Relaxed point defects in Ca2SeTe (Fd-3m)

Each is one defect in a periodic cell, named by the atoms that it adds and removes. Nearby atoms may have rearranged, and its site needn't be the most stable one. Unless it was free, the lattice is the bulk crystal's, which may come from another functional.

One Se vacancy (Ca32Se15Te16), relaxed in r2SCAN+rVV10:
63
Lattice="0 12.2558 0 -12.2558 0 0 -12.2558 12.2558 12.2558" pbc="T T T"
Te -6.128 0 0
Te -3.05 3.05 0
Se -9.183 3.072 0.002
Se -6.128 6.128 0
Te 0 6.128 0
Te -9.206 9.206 0
Ca -9.26 0.08 0.08
Ca -12.176 2.996 0.08
Ca -3.132 6.186 0.066
Ca -6.07 9.124 0.066
Ca -9.256 2.999 2.999
Ca -6.06 6.196 2.998
Ca -3.131 9.125 2.993
Te -12.256 9.206 3.05
Ca -12.176 12.336 2.996
Te -3.05 12.256 3.05
Ca -15.249 3.131 3.131
Se -12.254 3.072 3.072
Te -6.124 3.065 3.065
Ca -12.322 6.07 3.132
Te -9.191 6.132 3.065
Se -3.063 6.128 3.063
Se -6.128 9.193 3.063
Ca -9.125 9.263 3.131
Ca -6.186 12.19 3.132
Se -9.183 12.258 3.072
Ca -15.253 6.06 6.06
Se -12.256 6.128 6.128
Te -6.128 6.128 6.128
Te -15.32 9.191 6.124
Se -9.193 9.193 6.128
Ca -6.196 9.258 6.06
Ca -9.124 12.19 6.07
Te -12.256 12.256 6.128
Se -6.128 12.256 6.128
Se -15.319 15.319 6.128
Te -9.191 15.32 6.132
Ca -12.322 15.388 6.07
Ca -9.258 6.196 6.196
Ca -12.19 9.124 6.186
Ca -15.388 12.322 6.186
Ca -18.316 15.253 6.196
Ca -9.263 9.125 9.125
Ca -18.326 12.322 9.124
Ca -15.387 15.249 9.125
Ca -12.19 18.442 9.124
Te -18.388 9.191 9.191
Se -12.258 9.183 9.183
Se -15.328 12.254 9.183
Te -9.206 12.256 9.206
Se -18.384 15.319 9.193
Te -12.256 15.305 9.206
Te -15.32 18.38 9.191
Se -9.193 18.384 9.193
Ca -15.255 9.256 9.256
Ca -12.336 12.176 9.26
Ca -21.38 15.387 9.263
Ca -18.451 18.316 9.258
Ca -15.251 12.176 12.176
Ca -18.442 15.388 12.19
Ca -21.379 18.326 12.19
Ca -12.336 21.516 12.176
Se -15.328 21.439 12.254
